Relaxed crystal structures

Pb2HgO2Cl2 (C2/m), relaxed in HSE06+D3:
{"group": "C2/m", "cell": {"a": 11.67, "b": 3.897, "c": 7.723, "beta": 122.68}, "sites": [["Pb", "4i", 0.1811, 0, 0.7518], ["Hg", "2a", 0, 0, 0], ["O", "4i", 0.1932, 0, 0.0671], ["Cl", "4i", 0.429, 0, 0.6602]]}

PbAs2O6 (P-31m), relaxed in HSE06+D3:
{"group": "P-31m", "cell": {"a": 4.849, "c": 5.477}, "sites": [["Pb", "1a", 0, 0, 0], ["As", "2d", "1/3", "2/3", 0.5], ["O", "6k", 0.3839, 0, 0.3127]]}

PbWO4 (I41/a), relaxed in HSE06+D3:
{"group": "I4_1/a", "origin": 2, "cell": {"a": 5.444, "c": 11.921}, "sites": [["Pb", "4b", 0, 0.25, 0.625], ["W", "4a", 0, 0.25, 0.125], ["O", "16f", 0.2313, 0.1074, 0.0425]]}

CaPb(BO3)2 (R-3), relaxed in HSE06+D3:
{"group": "R-3", "cell": {"a": 4.915, "c": 16.288}, "sites": [["Ca", "3a", 0, 0, 0], ["Pb", "3b", 0, 0, 0.5], ["B", "6c", 0, 0, 0.2419], ["O", "18f", 0.271, -0.015, 0.2442]]}

PbMg(BO3)2 (R-3), relaxed in HSE06+D3:
{"group": "R-3", "cell": {"a": 4.759, "c": 15.106}, "sites": [["Mg", "3a", 0, 0, 0], ["Pb", "3b", 0, 0, 0.5], ["B", "6c", 0, 0, 0.2505], ["O", "18f", 0.2932, 0.011, 0.2508]]}

BaPb(BO3)2 (R-3), relaxed in HSE06+D3:
{"group": "R-3", "cell": {"a": 5.073, "c": 17.93}, "sites": [["Ba", "3a", 0, 0, 0], ["Pb", "3b", 0, 0, 0.5], ["B", "6c", 0, 0, 0.2334], ["O", "18f", 0.2438, -0.0465, 0.2373]]}

PbCd(BO3)2 (R-3), relaxed in HSE06+D3:
{"group": "R-3", "cell": {"a": 4.906, "c": 15.926}, "sites": [["Cd", "3a", 0, 0, 0], ["Pb", "3b", 0, 0, 0.5], ["B", "6c", 0, 0, 0.2444], ["O", "18f", 0.2734, -0.0117, 0.2457]]}

Li2PbO3 (C2/c), relaxed in HSE06+D3:
{"group": "C2/c", "cell": {"a": 5.268, "b": 9.138, "c": 5.363, "beta": 110.08}, "sites": [["Pb", "4e", 0, 0.0898, 0.25], ["Li", "4e", 0, 0.4194, 0.25], ["Li", "4e", 0, 0.7434, 0.25], ["O", "4d", 0.25, 0.25, 0.5], ["O", "8f", 0.2554, 0.5802, 0.4935]]}
